Relaxed structures from a DFT study of a vacancy of Se in free-standing monolayer 1T-ZrSe2

They can include metastable forms and reference structures, such as a clean host or a free molecule. Learned potentials proposed many of the starting structures, and made any amorphous part.

A slab (Se71Zr36, charge +2), relaxed in rev-vdW-DF2:
107
Lattice="22.6628 0 0 -11.3314 19.6266 0 0 0 19" pbc="T T F"
Se 3.998 4.489 7.74
Se 18.665 4.487 7.744
Se 11.33 17.191 7.736
Se 1.849 1.113 7.801
Se 20.81 1.113 7.804
Se -0.002 4.317 7.805
Se 5.715 1.124 7.879
Se 16.946 1.124 7.881
Se -1.944 7.657 7.881
Se 1.942 7.658 7.88
Se -0.001 10.914 7.906
Se -1.893 14.172 7.932
Se 1.892 14.172 7.933
Se -7.559 17.386 7.876
Se -3.768 17.44 7.904
Se 3.766 17.44 7.906
Se 7.557 17.386 7.878
Se -0.001 17.451 7.933
Se 9.46 1.126 7.961
Se 13.202 1.126 7.962
Se 7.604 4.403 7.995
Se 11.331 4.399 8.03
Se 15.058 4.403 7.996
Se 5.727 7.653 7.994
Se 16.934 7.653 7.995
Se -3.818 10.899 7.96
Se 3.816 10.9 7.96
Se 7.586 10.883 8.027
Se 15.074 10.883 8.026
Se -5.689 14.141 7.958
Se 5.687 14.142 7.959
Se 9.453 14.109 7.99
Se 13.208 14.11 7.989
Se 9.462 7.642 8.077
Se 13.199 7.642 8.077
Se 11.33 10.878 8.073
Zr 2.173 3.435 9.076
Zr 20.489 3.435 9.082
Zr 11.331 19.297 9.074
Zr -0.001 6.549 9.356
Zr -7.548 19.622 9.353
Zr 7.547 19.622 9.356
Zr 5.775 3.259 9.541
Zr 16.886 3.26 9.544
Zr -3.824 6.642 9.543
Zr 3.823 6.642 9.542
Zr -1.875 9.831 9.48
Zr 1.872 9.831 9.482
Zr -3.765 13.091 9.522
Zr -0.001 13.092 9.516
Zr 3.763 13.091 9.524
Zr -9.38 16.264 9.536
Zr 9.378 16.264 9.538
Zr -5.643 16.358 9.478
Zr -1.882 16.35 9.516
Zr 1.881 16.35 9.517
Zr 5.642 16.358 9.48
Zr -3.768 19.604 9.48
Zr 0 19.611 9.525
Zr 3.769 19.603 9.482
Zr 9.473 3.268 9.595
Zr 13.188 3.267 9.596
Zr -5.681 9.841 9.593
Zr 5.678 9.841 9.593
Zr -7.537 13.057 9.59
Zr 7.536 13.057 9.591
Zr 11.33 13.057 9.645
Zr 7.576 6.555 9.652
Zr 11.331 6.551 9.68
Zr 15.085 6.554 9.652
Zr 9.45 9.807 9.676
Zr 13.21 9.807 9.676
Se 3.653 2.224 10.902
Se 19.007 2.223 10.907
Se -1.867 5.324 10.907
Se 1.865 5.323 10.904
Se -9.543 18.618 10.901
Se 9.542 18.618 10.901
Se -0.001 8.655 11.028
Se -5.726 18.569 11.026
Se 5.724 18.569 11.028
Se 7.53 2.143 11.133
Se 15.131 2.143 11.134
Se 5.626 5.429 11.127
Se 17.035 5.429 11.129
Se -3.735 8.721 11.133
Se 3.733 8.721 11.133
Se -1.879 11.979 11.094
Se 1.876 11.98 11.095
Se -7.536 15.303 11.129
Se -3.786 15.281 11.093
Se -0.001 15.264 11.102
Se 3.783 15.281 11.094
Se 7.534 15.302 11.13
Se 11.331 15.309 11.122
Se -1.908 18.532 11.095
Se 1.906 18.532 11.095
Se 11.33 2.146 11.168
Se 9.433 5.42 11.222
Se 13.228 5.421 11.223
Se 7.523 8.731 11.22
Se 15.138 8.731 11.22
Se -5.638 12.011 11.164
Se 5.636 12.011 11.165
Se 9.42 12.017 11.217
Se 13.241 12.017 11.217
Se 11.33 8.724 11.264

A slab (Se71Zr36, charge +1, net moment 1 μB), relaxed in rev-vdW-DF2:
107
Lattice="22.6628 0 0 -11.3314 19.6266 0 0 0 19" pbc="T T F"
Se 3.993 4.489 7.744
Se 18.672 4.487 7.747
Se 11.331 17.201 7.747
Se 1.848 1.115 7.834
Se 20.814 1.115 7.834
Se -0.001 4.317 7.833
Se 5.712 1.118 7.893
Se 16.951 1.119 7.893
Se -1.934 7.662 7.894
Se 1.934 7.663 7.893
Se 0 10.917 7.915
Se -1.892 14.175 7.945
Se 1.892 14.175 7.945
Se -7.554 17.395 7.894
Se -3.768 17.443 7.915
Se 3.768 17.443 7.914
Se 7.554 17.395 7.893
Se 0 17.452 7.945
Se 9.459 1.121 7.967
Se 13.203 1.122 7.967
Se 7.604 4.402 7.989
Se 11.331 4.396 8.011
Se 15.059 4.402 7.988
Se 5.723 7.659 7.989
Se 16.94 7.659 7.989
Se -3.81 10.906 7.968
Se 3.81 10.906 7.968
Se 7.582 10.89 8.012
Se 15.081 10.89 8.011
Se -5.683 14.148 7.968
Se 5.683 14.148 7.968
Se 9.451 14.115 7.989
Se 13.212 14.116 7.989
Se 9.46 7.645 8.058
Se 13.202 7.645 8.058
Se 11.331 10.886 8.058
Zr 2.179 3.441 9.101
Zr 20.484 3.44 9.105
Zr 11.332 19.294 9.106
Zr 0 6.554 9.383
Zr -7.546 19.623 9.384
Zr 7.546 19.623 9.384
Zr 5.783 3.262 9.543
Zr 16.88 3.263 9.543
Zr -3.827 6.65 9.544
Zr 3.827 6.651 9.543
Zr -1.876 9.836 9.496
Zr 1.875 9.836 9.497
Zr -3.765 13.093 9.535
Zr 0 13.096 9.529
Zr 3.765 13.093 9.535
Zr -9.377 16.261 9.545
Zr 9.375 16.261 9.544
Zr -5.642 16.358 9.496
Zr -1.88 16.353 9.529
Zr 1.88 16.353 9.529
Zr 5.641 16.358 9.495
Zr -3.765 19.607 9.496
Zr 0 19.615 9.534
Zr 3.766 19.607 9.495
Zr 9.477 3.274 9.591
Zr 13.186 3.274 9.591
Zr 7.579 6.558 9.638
Zr 15.084 6.558 9.636
Zr -5.683 9.844 9.592
Zr 5.682 9.845 9.592
Zr -7.537 13.057 9.592
Zr 7.538 13.057 9.592
Zr 11.331 13.057 9.637
Zr 11.332 6.556 9.659
Zr 9.452 9.809 9.659
Zr 13.21 9.81 9.659
Se 3.666 2.23 10.922
Se 18.996 2.229 10.924
Se -1.873 5.335 10.924
Se 1.873 5.335 10.922
Se -9.539 18.612 10.925
Se 9.538 18.611 10.924
Se 0 8.661 11.047
Se -5.721 18.57 11.047
Se 5.721 18.57 11.046
Se 7.535 2.153 11.147
Se 15.128 2.153 11.146
Se 5.637 5.437 11.124
Se 17.025 5.438 11.124
Se -3.742 8.723 11.147
Se 3.742 8.724 11.147
Se -1.879 11.983 11.108
Se 1.879 11.983 11.109
Se -7.538 15.299 11.147
Se -3.784 15.282 11.109
Se 0 15.268 11.123
Se 3.784 15.283 11.108
Se 7.538 15.3 11.147
Se 11.331 15.3 11.125
Se -1.904 18.537 11.108
Se 1.905 18.537 11.108
Se 11.332 2.153 11.168
Se 9.436 5.43 11.211
Se 13.227 5.43 11.21
Se 7.53 8.731 11.211
Se 15.133 8.731 11.211
Se -5.64 12.011 11.169
Se 5.64 12.012 11.169
Se 9.425 12.014 11.211
Se 13.237 12.014 11.211
Se 11.331 8.725 11.256

A slab (Se71Zr36), relaxed in rev-vdW-DF2:
107
Lattice="22.6628 0 0 -11.3314 19.6266 0 0 0 19" pbc="T T F"
Se 3.987 4.485 7.746
Se 18.673 4.485 7.746
Se 11.33 17.202 7.747
Se 1.847 1.114 7.849
Se 20.815 1.114 7.848
Se 0 4.315 7.848
Se 5.71 1.111 7.898
Se 16.951 1.112 7.898
Se -1.93 7.662 7.898
Se 1.928 7.662 7.898
Se -0.001 10.915 7.914
Se -1.894 14.173 7.948
Se 1.892 14.173 7.948
Se -7.55 17.397 7.898
Se -3.77 17.441 7.913
Se 3.767 17.441 7.913
Se 7.549 17.396 7.898
Se -0.001 17.451 7.948
Se 9.459 1.115 7.969
Se 13.203 1.116 7.969
Se 7.604 4.398 7.985
Se 11.331 4.39 7.997
Se 15.057 4.398 7.984
Se 9.458 7.642 8.048
Se 13.203 7.643 8.048
Se 5.721 7.658 7.985
Se 16.94 7.659 7.985
Se -3.808 10.906 7.97
Se 3.807 10.906 7.969
Se 7.578 10.89 7.997
Se 11.331 10.885 8.048
Se 15.084 10.89 7.998
Se -5.679 14.148 7.97
Se 5.679 14.148 7.969
Se 9.449 14.114 7.985
Se 13.213 14.113 7.985
Zr 2.182 3.442 9.118
Zr 20.479 3.441 9.117
Zr 11.33 19.287 9.12
Zr 0 6.555 9.396
Zr -7.547 19.621 9.398
Zr 7.543 19.619 9.396
Zr 5.787 3.259 9.542
Zr 16.874 3.261 9.543
Zr -3.829 6.654 9.542
Zr 3.83 6.652 9.544
Zr -1.879 9.837 9.502
Zr 1.877 9.835 9.502
Zr -3.767 13.091 9.539
Zr -0.001 13.095 9.533
Zr 3.765 13.091 9.538
Zr -9.372 16.255 9.542
Zr 9.375 16.254 9.544
Zr -5.641 16.355 9.503
Zr -1.879 16.35 9.533
Zr 1.879 16.351 9.532
Zr 5.641 16.354 9.501
Zr -3.764 19.606 9.503
Zr -0.001 19.615 9.538
Zr 3.762 19.606 9.501
Zr 9.477 3.274 9.59
Zr 13.183 3.275 9.59
Zr 7.58 6.557 9.63
Zr 11.331 6.555 9.649
Zr 15.083 6.557 9.628
Zr 5.684 9.843 9.59
Zr 9.451 9.808 9.649
Zr 13.208 9.808 9.649
Zr 16.975 9.844 9.591
Zr 7.537 13.053 9.59
Zr 11.331 13.054 9.63
Zr 15.124 13.053 9.59
Se 3.673 2.228 10.933
Se 18.989 2.228 10.931
Se -1.878 5.339 10.931
Se 1.876 5.339 10.933
Se -9.535 18.602 10.934
Se 9.534 18.603 10.933
Se 5.643 5.44 11.123
Se 17.019 5.44 11.122
Se 0 8.661 11.055
Se -1.88 11.982 11.114
Se 1.879 11.983 11.113
Se -3.784 15.279 11.114
Se -0.001 15.266 11.134
Se 3.783 15.279 11.113
Se 11.331 15.291 11.123
Se -1.904 18.536 11.114
Se 1.903 18.535 11.113
Se -5.719 18.567 11.056
Se 5.719 18.567 11.055
Se 7.535 2.155 11.158
Se 11.331 2.152 11.169
Se 15.126 2.154 11.156
Se 9.436 5.432 11.206
Se 13.225 5.432 11.205
Se -3.745 8.721 11.157
Se 3.745 8.722 11.157
Se 7.533 8.729 11.206
Se 15.129 8.728 11.206
Se -5.641 12.01 11.169
Se 5.639 12.009 11.169
Se 9.427 12.01 11.206
Se 13.234 12.01 11.206
Se -7.542 15.294 11.158
Se 7.539 15.294 11.157
Se 11.331 8.723 11.254
